Relaxed surfaces of InPbPdPt (Cmcm)

Miller indices refer to the conventional cell with roughly a = 3.8 Å, b = 19.8 Å, c = 4.1 Å. A slab's termination, or an adsorbate's site, needn't be the most stable one. Unless it was free, the lattice is the bulk crystal's, which may come from another functional.

A (010) slab (4 In, 4 Pb, 4 Pd and 4 Pt atoms), relaxed in PBEsol:
16
Lattice="3.807 0 0 0 4.0735 0 0 0 32.1006" pbc="T T F"
Pb 0 3.055 7.212
Pt 1.904 1.018 8.056
In 0 1.018 9.953
Pd 1.904 3.055 10.111
Pd 1.904 1.018 12.147
In 0 3.055 12.235
Pt 1.904 3.055 14.187
Pb 0 1.018 14.971
Pb 1.904 3.055 17.129
Pt 0 1.018 17.913
In 1.904 1.018 19.866
Pd 0 3.055 19.954
Pd 0 1.018 21.99
In 1.904 3.055 22.148
Pt 0 3.055 24.045
Pb 1.904 1.018 24.888

A (151) slab (10 In, 10 Pb, 10 Pd and 10 Pt atoms), relaxed in PBEsol:
40
Lattice="5.5755 0 0 0.9231 12.1049 0 0 0 24.5763" pbc="T T F"
Pb 4.231 10.472 7.25
In 1.692 1.199 7.538
In 5.595 3.658 7.705
Pt 1.414 10.941 7.78
Pd 4.425 1.181 7.937
Pd 2.85 3.6 8.037
Pt 1.422 5.938 8.079
Pb 4.21 6.618 8.107
Pb 1.544 8.516 9.158
Pt 4.339 9.196 9.843
In 5.783 11.589 10.022
Pd 3.029 11.797 9.979
Pd 0.52 2.105 10.224
In 3.294 2.162 10.242
Pt 4.606 4.54 10.183
Pb 1.793 5.068 10.635
Pb 4.594 6.974 11.627
Pt 1.781 7.644 11.954
In 3.094 9.993 12.096
Pd 5.887 10.064 12.23
Pd 3.587 0.443 12.346
In 0.805 0.514 12.48
Pt 2.118 2.863 12.622
Pb 4.88 3.533 12.949
Pb 2.106 5.439 13.942
In 6.18 8.345 14.334
Pt 4.869 5.967 14.393
Pd 3.38 8.402 14.352
Pd 1.793 10.815 14.597
In 4.615 11.023 14.554
Pt 5.136 1.311 14.734
Pb 2.356 1.991 15.418
Pb 5.265 3.889 16.47
Pt 2.477 4.569 16.497
Pd 1.049 6.907 16.539
Pd 5.05 9.326 16.639
Pt 3.409 11.671 16.797
In 3.88 6.85 16.872
In 2.207 9.308 17.038
Pb 5.244 0.036 17.327

A (131) slab (10 In, 10 Pb, 10 Pd and 10 Pt atoms), relaxed in PBEsol:
40
Lattice="5.5755 0 0 -1.6763 10.751 0 0 0 26.134" pbc="T T F"
Pb 4.077 5.935 7.411
In -0.057 2.833 7.554
Pt 1.291 5.215 7.642
In 1.616 0.315 7.993
Pd 2.736 2.846 7.958
Pd 4.359 0.463 8.32
Pb 1.457 8.08 8.274
Pt -1.34 8.757 8.609
Pt 4.599 4.23 9.74
Pd 0.492 1.815 10.316
Pb 1.798 4.883 10.264
In 3.26 1.898 10.394
Pb -0.995 6.932 10.741
In 3.104 9.988 10.699
Pd 0.329 10.13 10.706
Pt 1.767 7.656 11.195
Pt 2.021 3.072 12.55
Pb 4.812 3.828 12.618
In 0.725 0.744 12.878
Pd 3.52 0.66 12.861
In 0.575 8.928 13.256
Pd 3.355 9.012 13.273
Pb 2.064 5.843 13.516
Pt -0.721 6.599 13.584
Pt 5.108 2.015 14.939
Pb 2.294 2.74 15.393
Pd -0.705 10.292 15.428
In 2.094 10.434 15.435
In 3.615 7.774 15.74
Pd 0.808 7.856 15.818
Pb -0.499 4.789 15.87
Pt 2.277 5.441 16.394
Pt 2.639 0.914 17.525
Pd 2.516 9.208 17.814
Pb -0.157 1.592 17.86
In -0.317 9.356 18.141
Pd 4.139 6.826 18.176
Pt 0.008 4.457 18.493
In 1.356 6.839 18.58
Pb 2.798 3.737 18.723
